Relaxed structures from a DFT study of the aqueous cleavage of the Hf-O bond of Hf(OH)3-OZr(OH)3 (a cluster model of doped or mixed HfO2) by HF2⁻; 3 further explicit waters

They can include metastable forms and fragments. Learned potentials proposed many of the starting structures.

The reactants' complex (2 F, 13 H, 1 Hf, 10 O and 1 Zr atoms, charge -1, singlet), relaxed in B3LYP-D4 in a continuum of water:
27
pbc="F F F"
O -1.208 0.383 1.73
Zr 0.975 0.596 1.175
O 1.187 2.359 2.092
O 2.916 0.068 1.057
O 0.593 1.159 -0.681
Hf 0.147 0.363 -2.441
O -0.556 -1.493 -1.92
O 0.043 1.674 -3.983
O 1.961 -0.322 -3.031
F -0.997 -2.085 2.666
F -2.97 0.758 0.027
O 0.505 -1.613 0.565
O -2.063 0.889 -2.242
O 0.921 -0.536 3.234
H -1.926 0.549 1.015
H 1.258 2.596 3.026
H 3.252 -0.813 0.844
H -1.486 -1.755 -1.977
H -0.744 2.052 -4.397
H 2.477 -0.987 -2.556
H 0.203 -1.249 3.199
H 0.048 -1.668 -0.32
H -0.107 -2.007 1.243
H -2.469 0.834 -1.286
H -1.39 -0.514 2.112
H 1.751 -0.987 3.457
H -2.321 1.75 -2.606

The products' complex (2 F, 13 H, 1 Hf, 10 O and 1 Zr atoms, charge -1, singlet), relaxed in B3LYP-D4 in a continuum of water:
27
pbc="F F F"
O -3.144 1.24 2.53
Zr -2.242 0.071 1.153
O -1.602 -1.814 1.736
O -3.916 -0.736 0.384
O -0.297 0.626 1.774
Hf 2.429 0.59 -1.325
O 0.366 -0.338 -1.561
O 3.111 -0.608 -2.787
O 1.418 1.772 0.321
F 1.646 2.025 -2.503
F 2.589 -0.771 0.187
O 4.184 1.501 -0.965
O -1.704 0.986 -0.624
O 0.429 -2.504 0.066
H -4.106 1.232 2.638
H -2.266 -2.518 1.706
H -4.349 -1.495 -0.022
H -0.424 0.211 -1.258
H 2.633 -1.17 -3.41
H 0.711 1.308 0.927
H 1.059 2.641 0.088
H 0.169 0.101 2.44
H 4.455 2.083 -0.242
H -2.392 1.102 -1.294
H 0.282 -1.198 -1.069
H 1.239 -2.059 0.384
H -0.28 -2.278 0.726

An intermediate (2 F, 13 H, 1 Hf, 10 O and 1 Zr atoms, charge -1, singlet), relaxed in B3LYP-D4 in a continuum of water:
27
pbc="F F F"
O -2.959 0.354 -2.884
Zr -1.32 0.222 -1.706
O 0.299 -0.939 -2.261
O -0.462 1.988 -2.118
O -1.384 0.393 0.24
Hf -0.315 -0.475 1.718
O -0.911 -2.373 1.176
O -1.697 -0.119 3.155
O 1.402 -0.878 0.227
F 1.186 2.825 -0.172
F 1.122 -0.997 3.063
O -2.133 -1.94 -1.141
O 0.663 1.548 1.888
O 3.122 1.112 -0.361
H -3.855 0.101 -2.621
H 0.964 -0.534 -2.837
H 0.16 2.362 -1.446
H -0.298 -3.121 1.18
H -1.581 -0.363 4.083
H 2.091 -0.167 0.117
H 1.068 -1.027 -0.7
H -2.003 -2.655 -1.782
H -1.688 -2.233 -0.288
H 0.851 2.102 1.04
H 1.449 1.622 2.45
H 3.788 1.346 0.303
H 2.442 1.843 -0.321

An intermediate (2 F, 13 H, 1 Hf, 10 O and 1 Zr atoms, charge -1, singlet), relaxed in B3LYP-D4 in a continuum of water:
27
pbc="F F F"
O 0.028 -2.929 -2.37
Zr 0.424 -1.552 -0.955
O 2.29 -0.935 -1.546
O 1.173 -2.242 0.838
O -0.351 0.219 -1.111
Hf -1.365 1.689 -0.153
O -2.235 2.55 -1.773
O -2.832 0.245 0.272
O -0.444 1.009 1.868
F -2.268 3.01 1.115
F 0.323 2.876 -0.204
O -1.635 -2.027 0
O 2.729 1.489 -0.312
O 2.018 0.094 1.987
H -0.629 -2.828 -3.074
H 3.07 -1.508 -1.565
H 0.576 -2.664 1.472
H -2.132 2.186 -2.663
H -3.449 0.356 1.008
H 0.508 0.683 1.944
H -0.587 1.615 2.61
H -2.172 -1.178 0.186
H -1.707 -2.597 0.78
H 1.883 1.982 -0.356
H 2.584 0.663 -0.837
H 1.805 -0.801 1.615
H 2.394 0.596 1.224

An intermediate (2 F, 13 H, 1 Hf, 10 O and 1 Zr atoms, charge -1, singlet), relaxed in B3LYP-D4 in a continuum of water:
27
pbc="F F F"
O -1.081 0.021 -2.655
Zr 0.628 -0.889 -2.106
O 0.393 -2.702 -1.12
O 1.038 -1.714 -3.866
O 0.325 -0.109 -0.075
Hf -1.307 -0.047 1.325
O -1.17 -2.27 0.871
O -1.369 1.971 1.68
O -2.857 -0.631 2.496
F -2.512 0.194 -0.312
F 0.087 -0.22 2.774
O 2.534 1.434 0.557
O 2.336 0.21 -2.081
O 0.97 3.306 1.735
H -1.693 0.201 -1.911
H 0.318 -3.515 -1.64
H 1.417 -2.207 -4.6
H -1.968 -2.82 0.868
H -2.034 2.529 1.253
H -3.23 -1.511 2.633
H 0.858 4.099 1.188
H 1.114 0.389 0.245
H 2.031 2.167 1.001
H -0.589 -2.544 0.079
H 2.549 0.734 -1.287
H 0.083 2.848 1.713
H 3.128 1.075 1.233

An intermediate (2 F, 13 H, 1 Hf, 10 O and 1 Zr atoms, charge -1, singlet), relaxed in B3LYP-D4 in a continuum of water:
27
pbc="F F F"
O -0.943 1.448 -2.23
Zr 0.887 1.835 -1.52
O 2.389 0.649 -2.197
O 1.115 2.556 0.335
O 0.436 -0.151 -0.248
Hf -1.502 -0.437 1.356
O -1.918 -2.141 0.237
O -3.074 -0.442 2.59
O -0.124 -1.502 2.473
F -2.453 0.694 -0.063
F -0.602 1.266 2.051
O -0.07 -2.334 -1.66
O 1.307 3.48 -2.585
O 2.287 -0.809 1.548
H -1.605 1.156 -1.568
H 2.996 0.973 -2.877
H 0.561 2.167 1.043
H -2.809 -2.264 -0.124
H -3.124 -0.872 3.455
H -0.167 -2.467 2.526
H 2.624 -0.032 2.018
H 0.352 -0.936 -0.868
H -0.844 -2.383 -1.027
H 1.474 -1.093 2.052
H 2.028 4.12 -2.515
H 1.233 -0.349 0.327
H -0.455 -2.13 -2.526
